Relaxed structures: I-42d SiO2(001) on P42/mnm ZnSb2O6(100)

2 cells of SiO2(001) on 1 of ZnSb2O6(100), with [010] along [010]; the film is strained by −4.5% and −4.8% in the plane and +2.6% along its normal. The learned potential PET-MAD placed the film on the substrate, for up to three pairs of terminations. DFT then relaxed up to 6 Å on each side of the interface, with the rest of the substrate held and the rest of the film rigid, and the same atoms of each slab alone.

The interface (88 O, 16 Sb, 20 Si and 8 Zn atoms), relaxed in r2SCAN+rVV10:
132
Lattice="4.6675 0 0 0 9.299 0 0 0 51.2" pbc="T T F"
O 2.943 2.947 6.892
O 2.948 6.352 6.893
O 3.112 0 7.054
Zn 2.572 4.65 7.731
Sb 2.387 1.566 8.041
Sb 2.388 7.731 8.041
O 1.287 0 8.756
O 1.242 3.003 8.835
O 1.242 6.295 8.833
O 3.666 1.577 9.505
O 3.711 4.65 9.459
O 3.665 7.724 9.506
Sb 4.65 3.098 10.34
Sb 4.65 6.203 10.339
Zn 0.031 0.002 10.393
O 0.886 4.651 11.211
O 0.945 1.612 11.262
O 0.945 7.689 11.261
O 3.228 0.001 11.817
O 3.271 3.051 11.774
O 3.272 6.248 11.775
Sb 2.334 1.559 12.692
Zn 2.334 4.65 12.692
Sb 2.334 7.74 12.692
O 1.449 0 13.576
O 1.404 3.04 13.622
O 1.404 6.259 13.622
O 3.737 1.609 14.096
O 3.783 4.65 14.141
O 3.737 7.689 14.096
Zn 0 0 15.026
Sb 0 3.091 15.026
Sb 0 6.208 15.026
O 0.885 4.65 15.91
O 0.93 1.609 15.956
O 0.93 7.689 15.956
O 3.264 3.04 16.429
O 3.264 6.259 16.429
O 3.218 0 16.475
Sb 2.334 1.559 17.359
Zn 2.334 4.65 17.359
Sb 2.334 7.74 17.359
O 1.449 0 18.244
O 1.404 3.04 18.289
O 1.404 6.259 18.289
O 3.737 1.609 18.763
O 3.783 4.65 18.809
O 3.737 7.689 18.763
Zn 0 0 19.693
Sb 0 3.091 19.693
Sb 0 6.208 19.693
O 0.929 1.602 20.616
O 0.889 4.653 20.565
O 0.957 7.689 20.605
O 3.245 3.032 21.087
O 3.321 6.283 21.148
O 3.23 0.012 21.177
Zn 2.329 4.611 21.998
Sb 2.359 7.763 22.011
Sb 2.277 1.585 22.072
O 1.411 6.254 22.864
O 1.415 9.255 22.905
O 1.315 3.066 22.964
O 3.709 1.573 23.393
O 3.731 4.682 23.45
O 3.661 7.656 23.649
Sb 0.109 6.149 24.263
Zn 4.663 0.035 24.37
Sb 4.533 3.087 24.458
O 0.823 1.603 25.247
O 1.052 7.544 25.272
O 0.698 4.702 25.363
O 2.981 2.994 25.577
O 2.52 0.189 26.036
Si 2.197 1.856 26.494
Si 1.959 8.08 26.566
O 3.21 7.135 27.055
O 1.069 2.675 27.411
O 3.298 1.633 27.721
O 0.886 8.18 27.753
Si 4.24 7.428 28.332
Si 4.506 2.402 28.413
O 3.881 3.724 29.111
O 0.042 6.119 29.126
O 3.559 8.454 29.362
O 0.398 1.418 29.575
Si 4.268 4.906 30.122
Si 4.276 0.248 30.33
O 0.765 4.352 31.094
O 3.083 5.431 31.092
O 3.093 0.884 31.214
O 0.73 8.825 31.243
Si 1.923 0.223 32.085
Si 1.923 4.873 32.085
O 1.312 1.385 33.023
O 2.531 3.709 33.022
O 1.312 6.034 33.023
O 2.531 8.359 33.022
Si 1.923 2.547 33.959
Si 1.923 7.196 33.959
O 3.091 1.942 34.893
O 0.758 3.152 34.896
O 3.091 6.591 34.893
O 0.758 7.802 34.896
Si 4.257 2.548 35.828
Si 4.257 7.197 35.828
O 0.197 1.384 36.765
O 3.646 3.709 36.766
O 0.197 6.034 36.765
O 3.646 8.359 36.766
Si 4.257 0.222 37.703
Si 4.257 4.872 37.703
O 3.088 0.822 38.642
O 0.749 4.258 38.642
O 3.088 5.472 38.642
O 0.749 8.908 38.642
Si 1.955 0.14 39.566
Si 1.955 4.789 39.566
O 2.591 3.546 40.374
O 2.591 8.196 40.374
O 1.413 1.211 40.649
O 1.413 5.861 40.649
Si 2.052 2.455 41.441
Si 2.052 7.105 41.441
O 3.319 2.032 42.354
O 0.967 3.136 42.412
O 3.319 6.682 42.354
O 0.967 7.786 42.412
Si 4.232 3.089 43.176
Si 4.232 7.738 43.176
O 3.81 4.024 44.28
O 3.81 8.673 44.28

The strained slab of I-42d SiO2(001) alone (40 O and 20 Si atoms), relaxed in r2SCAN+rVV10:
60
Lattice="4.6675 0 0 0 9.299 0 0 0 32" pbc="T T F"
O 2.768 2.977 6.796
O 1.65 0.358 7.045
Si 1.805 1.979 7.402
O 3.562 7.885 8.1
O 0.476 2.467 8.184
Si 2.338 8.93 8.315
O 2.834 1.195 8.932
O 1.246 8.126 9.196
Si 4.127 2.206 9.373
Si 4.46 7.45 9.404
O 4.597 5.929 9.92
O 3.654 3.531 10.177
O 0.271 1.294 10.447
O 3.643 8.244 10.571
Si 4.205 4.804 11.048
Si 4.265 0.181 11.381
O 0.763 4.365 12.031
O 3.086 5.403 12.062
O 3.08 0.896 12.194
O 0.74 8.822 12.279
Si 1.923 0.23 13.074
Si 1.923 4.88 13.074
O 1.313 1.392 14.011
O 2.531 3.716 14.011
O 1.313 6.041 14.011
O 2.531 8.366 14.011
Si 1.924 2.554 14.948
Si 1.924 7.204 14.948
O 3.092 1.949 15.882
O 0.758 3.159 15.884
O 3.092 6.598 15.882
O 0.758 7.809 15.884
Si 4.257 2.555 16.817
Si 4.257 7.205 16.817
O 0.197 1.392 17.754
O 3.646 3.716 17.755
O 0.197 6.041 17.754
O 3.646 8.366 17.755
Si 4.258 0.229 18.691
Si 4.258 4.879 18.691
O 3.088 0.83 19.63
O 0.749 4.266 19.63
O 3.088 5.479 19.63
O 0.749 8.915 19.63
Si 1.956 0.147 20.555
Si 1.956 4.796 20.555
O 2.591 3.554 21.362
O 2.591 8.203 21.362
O 1.413 1.218 21.638
O 1.413 5.868 21.638
Si 2.052 2.462 22.429
Si 2.052 7.112 22.429
O 3.319 2.039 23.342
O 3.319 6.689 23.342
O 0.967 3.143 23.401
O 0.967 7.793 23.401
Si 4.232 3.096 24.164
Si 4.232 7.745 24.164
O 3.81 4.031 25.268
O 3.81 8.68 25.268
